Relaxed structures: MoSi2N4 on MoSe2

In the stack, the two sheets are strained by up to about 3% to share a cell.

The stack (Mo7N16Se6Si8), relaxed in r2SCAN+rVV10:
37
Lattice="5.7559 0 0 -2.8779 4.9847 0 0 0 27.6673" pbc="T T F"
Se 1.918 0 7.003
Se -0.96 1.661 7.003
Se 1.919 3.323 7.003
Mo 0 0 8.659
Mo 2.878 1.662 8.659
Mo 0 3.323 8.658
Se -0.959 1.663 10.315
Se 1.917 3.323 10.316
Se -0.959 4.983 10.315
N 1.749 1.002 13.709
N 4.626 0.999 13.711
N 0.309 3.493 13.707
N 3.189 3.493 13.708
Si 0.31 1.832 14.206
Si 3.188 1.832 14.206
Si -1.129 4.324 14.206
Si 1.749 4.324 14.206
N 0.31 1.832 15.939
N 3.188 1.832 15.939
N -1.129 4.324 15.939
N 1.749 4.324 15.939
Mo 0.31 0.17 17.188
Mo 3.188 0.17 17.188
Mo -1.129 2.662 17.188
Mo 1.749 2.662 17.189
N 0.31 1.831 18.438
N 3.188 1.831 18.438
N -1.129 4.324 18.438
N 1.749 4.324 18.438
Si 0.31 1.832 20.171
Si 3.188 1.832 20.171
Si -1.129 4.324 20.171
Si 1.749 4.324 20.171
N 1.749 1.001 20.67
N 4.627 1.001 20.67
N 0.31 3.493 20.67
N 3.188 3.493 20.67
